Relaxed structures from a DFT study of interstitial H near the interface of amorphous SiO2 on amorphous InGaZnO4 (model 2)

They can include metastable forms and reference structures, such as a clean host or a free molecule. Learned potentials proposed many of the starting structures, and made any amorphous part.

A periodic cell (Ga20HIn20O150Si35Zn20, net moment 1 μB), relaxed in r2SCAN:
246
Lattice="11 0 0 0 11 0 0 0 26.7144" pbc="T T T"
O 6.899 1.239 0.086
In 0.119 9.139 0.084
Zn 8.962 1.065 0.217
O 3.585 9.074 0.163
O 7.145 3.723 0.545
Zn 10.655 3.436 0.618
O 6.744 6.756 0.708
H 9.284 7.539 0.785
O 6.814 9.33 0.931
Zn 5.828 10.961 0.93
O 9.719 10.492 1.025
Ga 2.567 10.573 1.155
Zn 2.72 7.586 1.265
O 9.896 7.873 1.455
O 9.438 2.334 1.707
Zn 2.245 2.645 1.731
O 4.018 6.256 1.696
O 4.232 0.048 1.85
O 1.476 9.213 1.818
O 0.862 4.162 2.014
O 9.028 5.326 1.96
O 1.597 0.904 2.137
Zn 10.85 6.241 2.254
In 8.429 9.339 2.4
Zn 10.538 0.785 2.477
In 7.896 3.389 2.646
In 5.769 6.694 2.608
O 1.55 6.854 2.896
O 3.456 3.357 2.967
In 2.927 5.314 3.269
O 6.571 2.01 3.422
O 7.538 7.653 3.447
Ga 4.594 10.252 3.523
O 6.782 5.086 3.635
O 8.949 10.934 3.575
Ga 1.62 8.587 3.655
O 3.534 8.763 3.714
O 6.418 10.185 3.744
Ga 8.547 5.973 3.767
In 0.137 3.673 3.937
Zn 4.77 2.419 3.991
Zn 1.925 0.84 4.271
O 0.182 1.674 4.257
O 10.18 6.61 4.322
O 9.143 4.051 4.362
O 4.493 6.306 4.439
O 3.869 0.638 4.5
Ga 7.331 0.709 4.521
O 0.914 10.034 4.614
O 1.623 4.699 5.121
Zn 10.094 0.133 5.192
Zn 6.909 8.67 5.161
Ga 5.774 5.16 5.333
O 1.797 7.798 5.532
Ga 3.728 7.757 5.476
O 4.59 3.671 5.572
O 8.648 1.381 5.703
O 5.05 9.054 5.954
In 0.257 6.357 6.141
O 6.665 6.765 6.138
O 8.369 9.57 6.071
Ga 2.815 3.64 6.172
O 6.2 0.963 6.252
O 2.395 1.821 6.298
In 9.053 3.291 6.436
O 7.056 4.25 6.423
In 4.296 0.118 6.536
Ga 1.099 9.502 6.469
O 0.011 10.997 6.947
O 3.978 6.71 7.04
O 9.556 5.342 7.112
Zn 7.894 0.433 7.343
Zn 6.176 2.709 7.286
Ga 7.747 5.828 7.34
O 2.71 9.88 7.26
Ga 0.913 1.513 7.428
O 10.927 3.061 7.412
O 10.885 8.331 7.44
Zn 5.572 7.771 7.503
Ga 9.066 8.857 7.582
O 2.842 4.135 7.929
O 8.06 2.314 8.155
O 1.083 6.11 8.204
Ga 2.989 5.981 8.383
O 8.215 7.431 8.38
O 4.43 0.635 8.601
Zn 0.061 4.504 8.72
O 8.391 10.149 8.782
Zn 3.362 2.514 8.888
O 5.424 3.071 9.02
O 1.684 1.446 9.099
O 7.21 5.26 9.081
O 5.432 8.764 9.061
Ga 0.678 7.826 9.235
In 3.546 9.725 9.182
O 2.592 7.753 9.561
Ga 8.617 2.72 9.838
O 4.198 5.773 9.818
Ga 8.735 6.185 9.83
Ga 5.673 4.655 9.931
O 0.53 9.589 10.024
Zn 9.857 10.579 10.022
O 9.973 1.515 10.172
O 9.512 4.398 10.169
O 10.346 7.085 10.252
In 7.054 8.948 10.304
In 5.291 1.341 10.446
Ga 0.706 1.993 10.53
O 1.053 3.818 10.83
O 3.703 2.639 10.864
O 7.374 2.161 11.121
Ga 3.719 7.088 11.138
O 3.51 10.604 11.071
O 7.899 7.125 11.197
O 6.118 10.622 11.328
O 8.758 9.742 11.521
Ga 2.75 3.917 11.663
In 1.586 10.114 11.745
O 5.917 4.739 11.766
Zn 10.591 4.676 11.927
O 5.322 7.864 11.877
O 0.919 1.099 12.108
O 2.998 5.686 12.24
In 9.677 7.949 12.26
O 2.725 8.269 12.288
In 7.671 0.404 12.435
Zn 6.926 3.385 12.69
In 6.704 6.413 12.781
In 4.424 9.648 12.755
O 10.79 6.298 12.871
Zn 1.485 7.036 13.161
O 0.321 9.065 13.305
O 2.603 3.413 13.435
O 6.207 1.817 13.497
O 10.355 3.459 13.616
O 8.089 4.731 13.55
O 8.181 7.578 13.847
O 2.462 10.493 13.808
O 9.014 0.71 13.867
In 0.967 2.095 13.898
O 5.615 10.451 14.215
In 3.491 5.069 14.259
O 5.301 6.211 14.427
Si 1.162 9.849 14.489
Si 9.187 4.087 14.583
Si 5.634 0.97 14.765
O 0.195 0.058 15.02
O 2.188 6.489 15.073
O 4.18 1.525 15.241
Si 9.555 10.968 15.16
O 8.315 3.01 15.434
Si 8.186 8.098 15.376
O 8.995 9.482 15.363
O 4.045 8.22 15.643
O 1.653 2.45 15.748
Si 5.32 7.223 15.726
O 9.865 4.995 15.77
O 6.622 8.135 15.828
O 1.457 8.903 15.76
Si 2.534 7.746 16.05
O 6.621 1.125 16.059
Si 3.18 2.393 16.143
O 3.885 3.969 16.16
O 9.218 0.774 16.512
Si 8.007 1.837 16.493
O 8.886 7.222 16.524
O 5.115 6.203 16.972
Si 9.401 5.814 17.091
Si 4.661 4.724 17.426
O 2.539 7.464 17.628
O 3.189 1.917 17.679
O 5.919 3.853 17.854
O 8.227 5.053 17.91
O 7.995 2.401 18.005
O 10.553 6.131 18.185
O 0.76 0.749 18.431
Si 7.402 3.804 18.506
O 3.64 4.811 18.65
Si 2.041 1.734 18.794
Si 2.571 7.887 19.186
O 1.423 3.154 19.262
O 9.881 9.734 19.296
O 2.976 9.43 19.426
Si 10.865 0.02 19.584
Si 10.864 6.51 19.734
O 1.13 7.504 19.788
O 2.908 1.042 19.985
O 3.646 7.026 20.013
O 7.36 3.81 20.116
Si 3.806 5.435 20.142
O 9.924 1.094 20.376
O 0.148 5.111 20.524
O 9.706 7.384 20.48
Si 2.568 10.559 20.524
Si 9.316 8.95 20.647
Si 1.286 3.958 20.659
O 5.275 5.238 20.706
O 0.971 10.483 20.655
O 2.679 4.708 21.037
O 7.728 9.002 21.028
Si 6.511 4.444 21.339
Si 9.414 0.555 21.828
O 1.016 2.825 21.782
O 9.847 9.944 21.881
O 7.797 0.49 21.975
O 3.219 10.371 21.964
O 7.419 5.497 22.129
O 5.887 3.29 22.278
Si 7.278 9.959 22.29
O 5.688 9.836 22.369
O 10.057 1.505 22.959
Si 4.412 10.575 23.009
Si 0.488 2.24 23.18
O 4.816 1.109 23.279
O 9.632 4.929 23.386
Si 8.282 5.839 23.444
O 8.885 7.351 23.405
Si 5.271 2.616 23.588
O 7.867 9.65 23.786
O 1.396 1.181 24.027
O 3.923 3.35 24.175
O 0.518 3.466 24.222
O 0.924 6.003 24.334
Si 8.924 8.599 24.436
O 3.946 9.912 24.398
Si 10.783 4.861 24.496
O 6.408 2.712 24.751
O 7.449 5.549 24.772
O 3.213 7.359 24.835
O 10.346 9.139 24.893
Si 2.058 6.377 25.432
Si 4.042 8.648 25.393
O 5.624 8.257 25.457
Si 1.181 1.255 25.649
Si 3.422 3.498 25.706
O 2.772 4.96 25.93
O 8.246 8.05 25.856
O 10.174 4.838 26.021
O 10.733 1.764 26.155
O 2.295 2.39 26.244
O 1.569 10.812 26.275
Si 6.273 2.699 26.367
O 1.315 7.154 26.641
Si 6.777 8.12 26.552
O 4.688 3.044 26.657
In 8.196 5.408 26.657

A periodic cell (Ga20HIn20O150Si35Zn20, net moment 1 μB), relaxed in r2SCAN:
246
Lattice="11 0 0 0 11 0 0 0 26.7144" pbc="T T T"
H 0.63 6.322 0.004
In 8.401 5.823 0.135
O 3.418 8.996 0.12
In 10.947 9.213 0.121
Zn 9.028 1.193 0.247
O 7.052 1.43 0.182
O 7.276 3.955 0.519
Zn 10.738 3.52 0.631
O 6.72 6.979 0.769
O 6.848 9.574 0.981
Ga 2.571 10.515 1.127
O 9.711 10.598 1.063
Zn 2.698 7.577 1.327
O 9.79 7.816 1.275
Zn 6.103 0.363 1.472
O 3.948 6.199 1.669
O 9.548 2.437 1.804
Zn 2.362 2.514 1.769
O 1.427 9.147 1.785
O 4.26 10.967 1.809
O 1.046 4.045 2.011
O 9.063 5.342 2.111
O 1.627 0.819 2.17
In 8.491 9.192 2.333
Zn 10.541 0.751 2.503
Zn 10.628 6.603 2.507
In 7.867 3.413 2.588
In 5.704 6.629 2.598
O 3.622 3.324 2.884
O 1.471 6.816 2.913
O 6.566 1.836 3.197
In 2.831 5.202 3.192
O 7.459 7.599 3.482
Ga 4.521 10.192 3.494
O 6.712 5.009 3.635
O 8.914 10.795 3.585
Ga 1.588 8.563 3.66
O 3.493 8.687 3.674
O 6.339 10.157 3.745
In 0.042 3.618 3.805
Ga 8.445 5.934 3.896
Zn 4.8 2.34 4.008
Zn 1.895 0.81 4.307
O 0.145 1.635 4.25
O 9.102 4.053 4.402
O 4.417 6.223 4.413
O 3.84 0.588 4.495
Ga 7.327 0.626 4.477
O 10.024 6.731 4.467
O 0.892 9.998 4.623
O 1.554 4.619 5.062
Zn 6.864 8.641 5.136
Zn 10.064 0.095 5.18
Ga 5.697 5.104 5.342
Ga 3.688 7.671 5.459
O 1.766 7.755 5.54
O 8.611 1.359 5.647
O 4.552 3.588 5.572
O 4.993 8.986 5.936
Ga 2.753 3.584 6.135
O 6.629 6.705 6.12
O 8.27 9.563 6.119
O 6.164 0.943 6.197
In 0.228 6.305 6.163
O 2.337 1.766 6.276
In 9.033 3.244 6.442
O 7.014 4.2 6.415
In 4.282 0.054 6.52
Ga 1.066 9.459 6.478
O 10.964 10.955 6.942
O 3.967 6.637 7.03
O 9.524 5.289 7.137
Zn 7.859 0.375 7.306
Zn 6.144 2.658 7.28
Ga 7.707 5.774 7.337
O 2.671 9.858 7.267
Ga 0.878 1.464 7.434
O 10.89 3.009 7.439
Zn 5.546 7.731 7.49
O 10.851 8.295 7.452
Ga 9.029 8.817 7.589
O 2.807 4.083 7.894
O 8.035 2.247 8.14
O 1.064 6.069 8.208
Ga 2.967 5.922 8.373
O 8.176 7.383 8.366
O 4.422 0.599 8.58
Zn 0.033 4.465 8.73
O 8.368 10.109 8.797
Zn 3.342 2.478 8.871
O 5.401 3.034 9.014
O 5.41 8.73 9.047
O 1.669 1.403 9.098
O 7.182 5.214 9.082
Ga 0.66 7.796 9.241
In 3.526 9.697 9.179
O 2.575 7.724 9.555
Ga 8.597 2.677 9.822
O 4.16 5.724 9.819
Ga 8.708 6.149 9.82
Ga 5.646 4.615 9.934
O 0.509 9.555 10.041
Zn 9.837 10.549 10.024
O 9.961 1.485 10.173
O 9.485 4.361 10.168
O 10.32 7.048 10.241
In 7.03 8.923 10.301
In 5.264 1.308 10.441
Ga 0.694 1.97 10.527
O 1.04 3.798 10.822
O 3.679 2.618 10.851
O 7.353 2.133 11.109
Ga 3.699 7.069 11.13
O 3.502 10.588 11.064
O 7.882 7.101 11.187
O 6.103 10.597 11.331
O 8.741 9.719 11.531
Ga 2.74 3.906 11.655
In 1.577 10.1 11.749
O 5.897 4.717 11.768
Zn 10.576 4.659 11.919
O 5.308 7.843 11.865
O 0.915 1.085 12.109
O 2.98 5.676 12.239
In 9.666 7.928 12.25
O 2.718 8.259 12.285
In 7.66 0.384 12.437
Zn 6.932 3.37 12.676
In 6.694 6.395 12.775
In 4.419 9.634 12.757
O 10.787 6.284 12.858
Zn 1.472 7.036 13.171
O 0.318 9.044 13.318
O 2.607 3.405 13.43
O 6.213 1.809 13.496
O 8.093 4.721 13.532
O 10.357 3.45 13.613
O 8.174 7.565 13.84
O 2.456 10.483 13.808
O 9.012 0.729 13.856
In 0.969 2.088 13.896
O 5.618 10.449 14.215
In 3.484 5.068 14.256
O 5.3 6.204 14.427
Si 1.156 9.841 14.495
Si 9.191 4.088 14.575
Si 5.639 0.968 14.767
O 0.188 0.056 15.015
O 2.189 6.491 15.082
O 4.183 1.527 15.229
Si 9.545 10.982 15.15
O 8.97 9.499 15.338
O 8.316 3.027 15.444
Si 8.188 8.101 15.364
O 4.051 8.222 15.633
O 1.662 2.461 15.743
O 9.878 5.011 15.745
Si 5.322 7.22 15.724
O 6.629 8.124 15.83
O 1.462 8.906 15.773
O 6.619 1.142 16.066
Si 3.191 2.403 16.132
Si 2.543 7.75 16.056
O 3.903 3.976 16.161
O 9.213 0.785 16.506
Si 8.007 1.854 16.503
O 8.919 7.245 16.508
O 5.114 6.209 16.977
Si 9.43 5.833 17.07
Si 4.675 4.728 17.435
O 2.57 7.477 17.637
O 3.207 1.938 17.669
O 5.945 3.879 17.875
O 8.255 5.077 17.889
O 8.007 2.425 18.016
O 10.59 6.142 18.161
O 0.792 0.75 18.405
Si 7.434 3.841 18.515
O 3.668 4.801 18.672
Si 2.058 1.747 18.779
Si 2.607 7.884 19.2
O 1.427 3.153 19.268
O 9.919 9.736 19.26
O 3.021 9.424 19.454
Si 10.899 0.023 19.561
Si 10.888 6.515 19.715
O 1.162 7.499 19.793
O 2.936 1.059 19.958
O 3.678 7.013 20.025
O 7.423 3.905 20.127
Si 3.827 5.42 20.167
O 9.955 1.107 20.336
O 9.725 7.389 20.45
O 0.152 5.115 20.51
Si 2.603 10.584 20.516
Si 9.333 8.955 20.604
O 1.005 10.496 20.64
Si 1.286 3.96 20.663
O 5.277 5.207 20.777
O 2.679 4.708 21.047
O 7.742 9 20.969
Si 6.544 4.434 21.381
O 7.778 0.497 21.848
Si 9.402 0.564 21.769
O 1.002 2.845 21.802
O 9.854 9.959 21.83
O 3.266 10.47 21.956
O 5.97 3.189 22.235
Si 7.278 9.969 22.218
O 7.373 5.457 22.293
O 5.694 9.754 22.339
O 10.024 1.501 22.927
Si 4.464 10.55 23.009
Si 0.451 2.232 23.181
O 5.034 1.013 23.364
O 9.675 5.031 23.416
O 8.821 7.422 23.4
Si 8.294 5.89 23.546
Si 5.43 2.549 23.595
O 7.904 9.763 23.712
O 1.364 1.181 24.03
O 4.041 3.231 24.147
O 0.444 3.438 24.247
O 1.088 5.921 24.194
Si 8.891 8.684 24.416
O 3.869 9.896 24.355
Si 10.845 4.897 24.485
O 6.565 2.784 24.741
O 3.321 7.322 24.799
O 10.354 9.138 24.87
O 7.618 5.631 24.96
Si 2.254 6.23 25.259
Si 4.029 8.682 25.389
O 5.612 8.429 25.519
Si 1.213 1.259 25.659
Si 3.562 3.388 25.679
O 2.916 4.864 25.823
O 8.169 8.248 25.826
O 10.392 5.042 26.073
O 10.805 1.841 26.215
O 2.423 2.31 26.223
O 1.52 10.802 26.285
Si 6.45 2.865 26.365
O 1.398 6.908 26.538
O 4.836 3.075 26.646
Si 6.765 8.361 26.623

A periodic cell (Ga20HIn20O150Si35Zn20, net moment 1 μB), relaxed in r2SCAN:
246
Lattice="11 0 0 0 11 0 0 0 26.7144" pbc="T T T"
O 3.418 8.988 0.143
In 10.981 9.066 0.084
Zn 9.008 1.109 0.249
O 7.036 1.457 0.174
In 8.348 5.918 0.216
O 7.242 3.99 0.536
Zn 10.752 3.429 0.673
O 6.636 7.044 0.762
O 6.855 9.634 0.986
O 9.753 10.517 1.03
Ga 2.555 10.479 1.127
Zn 2.591 7.485 1.238
O 9.714 7.723 1.233
Zn 6.075 0.41 1.475
O 3.918 6.196 1.685
O 9.505 2.374 1.784
Zn 2.365 2.486 1.779
O 1.404 9.114 1.789
O 4.244 10.967 1.817
O 1.018 4.013 2.025
O 9.065 5.297 2.109
O 1.619 0.793 2.169
In 8.493 9.177 2.315
Zn 10.548 0.702 2.484
Zn 10.632 6.568 2.482
In 7.852 3.393 2.577
In 5.664 6.648 2.615
O 3.599 3.307 2.91
O 1.455 6.792 2.93
O 6.547 1.816 3.191
In 2.824 5.194 3.206
O 7.455 7.585 3.468
Ga 4.515 10.186 3.493
O 6.699 5.005 3.628
O 8.91 10.78 3.563
Ga 1.597 8.542 3.654
O 3.495 8.681 3.704
In 0.041 3.598 3.841
O 6.328 10.135 3.772
Ga 8.434 5.915 3.894
Zn 4.788 2.325 4.025
O 0.135 1.608 4.24
Zn 1.887 0.788 4.311
O 9.086 4.027 4.397
O 4.407 6.213 4.43
O 3.832 0.575 4.505
Ga 7.321 0.606 4.471
O 10.017 6.704 4.454
O 0.887 9.976 4.619
O 1.55 4.608 5.075
Zn 6.862 8.625 5.139
Zn 10.056 0.073 5.171
Ga 5.695 5.094 5.342
O 1.761 7.74 5.55
Ga 3.683 7.666 5.479
O 8.601 1.337 5.64
O 4.549 3.577 5.584
O 4.996 8.971 5.964
Ga 2.75 3.572 6.146
O 6.628 6.694 6.119
O 8.274 9.55 6.114
O 6.156 0.937 6.202
In 0.22 6.3 6.16
O 2.325 1.757 6.279
In 9.016 3.225 6.439
O 7.009 4.189 6.418
In 4.282 0.034 6.526
Ga 1.06 9.445 6.476
O 10.957 10.942 6.937
O 3.963 6.626 7.045
O 9.519 5.275 7.134
Zn 7.847 0.363 7.304
Zn 6.128 2.65 7.284
Ga 7.703 5.763 7.338
O 2.663 9.847 7.271
Ga 0.867 1.45 7.435
O 10.875 2.994 7.434
Zn 5.546 7.714 7.505
O 10.844 8.284 7.455
Ga 9.022 8.808 7.591
O 2.797 4.072 7.903
O 8.024 2.235 8.141
O 1.053 6.06 8.212
Ga 2.955 5.91 8.382
O 8.17 7.372 8.365
O 4.411 0.59 8.587
Zn 0.004 4.461 8.713
O 8.356 10.099 8.797
Zn 3.329 2.466 8.878
O 5.391 3.026 9.02
O 1.653 1.396 9.102
O 7.17 5.209 9.084
O 5.399 8.716 9.061
Ga 0.648 7.786 9.244
In 3.515 9.687 9.185
O 2.563 7.716 9.563
Ga 8.585 2.67 9.822
O 4.146 5.714 9.83
Ga 8.694 6.144 9.826
Ga 5.635 4.608 9.939
O 0.497 9.546 10.045
Zn 9.825 10.542 10.024
O 9.949 1.478 10.176
O 9.475 4.354 10.167
O 10.307 7.043 10.246
In 7.018 8.921 10.311
In 5.253 1.302 10.447
Ga 0.681 1.965 10.532
O 1.029 3.789 10.837
O 3.667 2.61 10.858
O 7.344 2.13 11.113
Ga 3.687 7.064 11.137
O 3.49 10.58 11.069
O 7.869 7.096 11.193
O 6.092 10.594 11.341
O 8.729 9.716 11.535
Ga 2.731 3.9 11.663
O 5.89 4.713 11.773
In 1.564 10.095 11.753
Zn 10.568 4.654 11.923
O 5.294 7.839 11.877
O 0.9 1.079 12.115
O 2.967 5.671 12.247
In 9.654 7.924 12.255
O 2.704 8.254 12.292
In 7.652 0.384 12.441
Zn 6.923 3.366 12.683
In 6.682 6.391 12.784
In 4.404 9.63 12.766
O 10.773 6.279 12.864
Zn 1.459 7.031 13.177
O 0.303 9.042 13.323
O 2.601 3.399 13.439
O 6.206 1.805 13.503
O 8.078 4.715 13.549
O 10.344 3.446 13.623
O 8.163 7.562 13.847
O 2.442 10.48 13.814
O 8.993 0.719 13.871
In 0.959 2.085 13.901
O 5.596 10.448 14.226
In 3.471 5.068 14.263
O 5.286 6.204 14.434
Si 1.141 9.839 14.501
Si 9.18 4.083 14.589
Si 5.626 0.968 14.774
O 0.175 0.055 15.023
O 2.173 6.487 15.09
O 4.172 1.536 15.236
Si 9.533 10.974 15.163
Si 8.173 8.096 15.371
O 8.969 9.487 15.353
O 8.309 3.023 15.462
O 4.033 8.221 15.638
O 1.649 2.467 15.748
Si 5.308 7.224 15.728
O 9.867 5.008 15.759
O 6.611 8.134 15.827
O 1.444 8.903 15.778
O 6.606 1.138 16.074
Si 3.179 2.411 16.137
Si 2.526 7.748 16.063
O 3.891 3.983 16.172
O 9.198 0.775 16.52
Si 7.993 1.847 16.517
O 8.881 7.229 16.521
O 5.107 6.215 16.984
Si 9.417 5.827 17.085
Si 4.67 4.733 17.443
O 2.554 7.478 17.645
O 3.192 1.947 17.674
O 5.942 3.883 17.873
O 8.263 5.06 17.923
O 7.988 2.412 18.034
O 10.58 6.159 18.167
O 0.77 0.763 18.402
Si 7.422 3.83 18.533
O 3.674 4.805 18.688
Si 2.036 1.759 18.777
Si 2.591 7.894 19.206
O 1.408 3.167 19.267
O 9.89 9.75 19.26
O 3.008 9.434 19.454
Si 10.877 0.032 19.557
Si 10.873 6.532 19.722
O 1.145 7.518 19.801
O 2.91 1.072 19.959
O 3.662 7.024 20.032
O 7.391 3.893 20.146
Si 3.823 5.434 20.181
O 9.94 1.121 20.335
O 0.143 5.131 20.516
O 9.703 7.404 20.454
Si 2.583 10.595 20.514
Si 9.305 8.97 20.607
O 0.985 10.499 20.631
Si 1.276 3.973 20.663
O 5.272 5.238 20.805
O 7.714 9.021 20.981
O 2.67 4.714 21.05
Si 6.513 4.418 21.404
O 7.758 0.52 21.842
Si 9.383 0.576 21.766
O 0.988 2.861 21.807
O 9.834 9.973 21.828
O 3.246 10.494 21.953
O 5.899 3.175 22.232
Si 7.252 9.997 22.228
O 7.358 5.39 22.357
O 5.67 9.785 22.366
O 10.011 1.506 22.926
Si 4.424 10.568 23.029
Si 0.44 2.231 23.179
O 4.984 1.028 23.414
O 9.732 5.125 23.37
O 8.711 7.449 23.385
Si 5.375 2.569 23.617
Si 8.301 5.893 23.563
O 7.895 9.812 23.72
O 1.355 1.193 24.035
O 1.189 5.938 24.125
O 3.996 3.265 24.17
O 0.403 3.445 24.243
Si 10.94 4.953 24.373
Si 8.85 8.698 24.413
O 3.795 9.905 24.353
O 6.525 2.829 24.744
O 3.375 7.311 24.822
O 10.333 9.091 24.846
O 7.735 5.585 25.014
Si 2.237 6.296 25.323
Si 4.008 8.704 25.397
O 5.608 8.544 25.499
Si 1.209 1.244 25.667
Si 3.526 3.425 25.708
O 8.13 8.27 25.827
O 2.869 4.888 25.874
O 10.535 5.142 26.037
O 10.789 1.832 26.206
O 2.398 2.318 26.239
O 1.513 10.786 26.281
Si 6.427 2.898 26.372
H 0.173 5.873 26.403
O 1.305 6.942 26.5
Si 6.73 8.432 26.624
O 4.81 3.095 26.661

A periodic cell (Ga20HIn20O150Si35Zn20, charge -1), relaxed in r2SCAN:
246
Lattice="11 0 0 0 11 0 0 0 26.7144" pbc="T T T"
In 10.96 9.129 0.013
O 6.965 1.335 0.076
In 8.452 5.672 0.087
O 3.502 8.994 0.082
Zn 8.983 1.009 0.249
H 10.907 6.803 0.213
O 7.249 3.863 0.513
Zn 10.694 3.364 0.611
O 10.123 7.207 0.688
Zn 5.745 0.137 0.819
O 6.846 6.888 0.766
O 6.639 9.44 0.91
O 9.594 10.339 1.088
Ga 2.501 10.468 1.09
Zn 2.678 7.504 1.213
O 9.458 2.288 1.718
O 4.01 6.213 1.677
O 1.377 9.115 1.742
O 4.165 0.015 1.765
Zn 2.238 2.541 1.777
O 0.899 4.058 2.017
O 1.543 0.805 2.103
O 9.028 5.276 2.124
Zn 10.763 6.292 2.395
Zn 10.512 0.737 2.522
In 8.147 9.448 2.472
In 7.907 3.405 2.618
In 5.757 6.668 2.591
O 3.502 3.322 2.907
O 1.529 6.812 2.896
In 2.912 5.26 3.24
O 6.578 2.029 3.412
Ga 4.567 10.252 3.448
O 7.504 7.665 3.474
Ga 1.596 8.565 3.619
O 8.91 10.986 3.604
O 6.754 5.083 3.673
O 3.506 8.767 3.67
O 6.391 10.213 3.744
In 0.115 3.645 3.934
Ga 8.499 5.956 3.88
Zn 4.779 2.423 3.993
Zn 1.916 0.789 4.256
O 0.195 1.646 4.277
O 9.135 4.044 4.432
O 4.463 6.293 4.431
O 10.123 6.689 4.37
O 3.86 0.63 4.457
Ga 7.314 0.761 4.559
O 0.892 10.009 4.592
O 1.619 4.673 5.117
Zn 10.074 0.131 5.215
Zn 6.881 8.665 5.203
Ga 5.743 5.162 5.355
Ga 3.712 7.742 5.455
O 1.792 7.792 5.521
O 4.578 3.657 5.577
O 8.645 1.387 5.752
O 5.021 9.046 5.946
O 8.345 9.576 6.095
Ga 2.804 3.622 6.178
In 0.261 6.34 6.151
O 6.655 6.767 6.16
O 6.183 0.971 6.251
O 2.416 1.792 6.324
In 4.266 0.129 6.513
In 9.055 3.296 6.48
O 7.034 4.258 6.457
Ga 1.097 9.481 6.454
O 0.016 10.981 6.95
O 3.971 6.698 7.037
O 9.551 5.344 7.164
Zn 6.167 2.709 7.306
O 2.698 9.88 7.261
Zn 7.882 0.432 7.367
Ga 0.922 1.491 7.442
O 10.935 3.043 7.448
Ga 7.732 5.828 7.372
Zn 5.54 7.78 7.512
O 10.889 8.324 7.457
Ga 9.07 8.853 7.59
O 2.842 4.119 7.937
O 8.053 2.313 8.185
O 1.097 6.111 8.227
Ga 2.998 5.963 8.388
O 8.212 7.44 8.41
O 4.436 0.638 8.595
Zn 0.077 4.503 8.732
O 8.406 10.151 8.799
Zn 3.367 2.502 8.898
O 5.426 3.068 9.046
O 1.69 1.426 9.12
O 7.217 5.261 9.12
O 5.433 8.77 9.075
Ga 0.695 7.828 9.246
In 3.544 9.738 9.18
O 2.611 7.762 9.58
O 4.2 5.766 9.832
Ga 8.755 6.187 9.844
Ga 8.631 2.73 9.856
Ga 5.678 4.651 9.957
O 0.557 9.591 10.048
Zn 9.887 10.579 10.02
O 9.979 1.517 10.209
O 9.528 4.403 10.194
O 10.366 7.088 10.273
In 7.078 8.946 10.297
In 5.29 1.325 10.455
Ga 0.718 1.998 10.546
O 1.071 3.822 10.85
O 3.702 2.632 10.883
O 7.387 2.174 11.137
Ga 3.73 7.105 11.139
O 3.542 10.62 11.08
O 7.924 7.129 11.218
O 6.152 10.619 11.351
O 8.794 9.747 11.532
Ga 2.772 3.933 11.671
O 5.907 4.745 11.8
In 1.617 10.127 11.766
Zn 10.614 4.693 11.935
O 5.34 7.861 11.885
O 0.937 1.105 12.127
O 3.006 5.708 12.25
In 9.704 7.956 12.27
O 2.755 8.291 12.311
In 7.732 0.424 12.415
Zn 6.933 3.389 12.699
In 6.724 6.423 12.792
In 4.471 9.661 12.752
O 10.817 6.307 12.895
Zn 1.505 7.064 13.181
O 0.352 9.066 13.345
O 6.261 1.802 13.512
O 2.632 3.439 13.452
O 10.372 3.454 13.621
O 8.103 4.733 13.562
O 2.483 10.519 13.83
O 9.035 0.725 13.891
In 1.002 2.111 13.907
O 8.204 7.589 13.867
In 3.523 5.103 14.26
O 5.627 10.443 14.255
O 5.333 6.239 14.454
Si 1.192 9.867 14.517
Si 9.208 4.087 14.584
Si 5.671 0.967 14.776
O 0.219 0.072 15.05
O 2.226 6.516 15.104
O 4.217 1.551 15.219
Si 9.579 10.986 15.182
Si 8.223 8.11 15.393
O 9.019 9.5 15.389
O 8.338 3.027 15.46
O 4.085 8.244 15.691
O 1.693 2.476 15.758
O 9.904 5.002 15.754
Si 5.356 7.243 15.757
O 1.5 8.932 15.798
O 6.667 8.141 15.873
O 6.64 1.141 16.086
Si 3.228 2.417 16.129
Si 2.572 7.769 16.085
O 3.94 3.987 16.164
O 9.238 0.79 16.537
Si 8.027 1.854 16.518
O 8.947 7.237 16.53
O 5.15 6.22 17.003
Si 9.459 5.821 17.077
Si 4.699 4.737 17.442
O 3.253 1.922 17.659
O 2.575 7.484 17.666
O 5.963 3.888 17.898
O 8.285 5.073 17.907
O 8.02 2.425 18.03
O 10.635 6.116 18.153
O 0.83 0.712 18.36
Si 7.455 3.841 18.53
Si 2.085 1.72 18.747
O 3.664 4.803 18.657
O 1.44 3.128 19.217
Si 2.61 7.87 19.233
O 9.954 9.685 19.193
O 3.03 9.403 19.504
Si 10.91 10.99 19.5
Si 10.903 6.479 19.713
O 1.165 7.477 19.822
O 2.946 1.039 19.944
O 7.448 3.895 20.141
O 3.674 6.988 20.053
O 9.936 1.067 20.243
Si 3.825 5.394 20.163
O 9.714 7.349 20.411
O 0.163 5.071 20.495
Si 9.327 8.919 20.53
Si 2.591 10.582 20.535
Si 1.294 3.909 20.628
O 0.991 10.498 20.619
O 5.285 5.183 20.742
O 7.726 8.976 20.851
O 2.684 4.654 21.029
Si 6.544 4.426 21.379
O 7.759 0.474 21.738
Si 9.382 0.532 21.68
O 1.011 2.755 21.725
O 9.824 9.926 21.757
O 3.203 10.499 22
Si 7.239 9.949 22.09
O 5.949 3.18 22.216
O 5.647 9.782 22.165
O 7.349 5.472 22.28
O 10.006 1.458 22.838
Si 4.471 10.535 22.976
Si 0.448 2.154 23.108
O 5.049 0.992 23.356
O 9.636 4.968 23.384
O 8.851 7.404 23.384
Si 8.294 5.88 23.53
Si 5.396 2.545 23.577
O 7.816 9.713 23.594
O 1.337 1.09 23.964
O 3.993 3.201 24.113
O 0.454 3.362 24.156
O 0.997 5.869 24.229
O 3.995 9.831 24.335
Si 8.852 8.709 24.351
Si 10.804 4.789 24.463
O 6.529 2.807 24.715
O 3.261 7.274 24.693
O 10.285 9.265 24.782
O 7.593 5.66 24.936
Si 2.157 6.247 25.299
Si 4.025 8.566 25.336
O 5.586 8.165 25.462
Si 1.177 1.183 25.594
Si 3.493 3.375 25.645
O 2.87 4.849 25.808
O 8.152 8.335 25.782
O 10.271 4.753 26.005
O 10.744 1.685 26.154
O 2.353 2.273 26.158
O 1.518 10.725 26.213
Si 6.399 2.825 26.339
O 1.433 7.003 26.512
O 4.777 3.017 26.606
Si 6.75 8.21 26.552
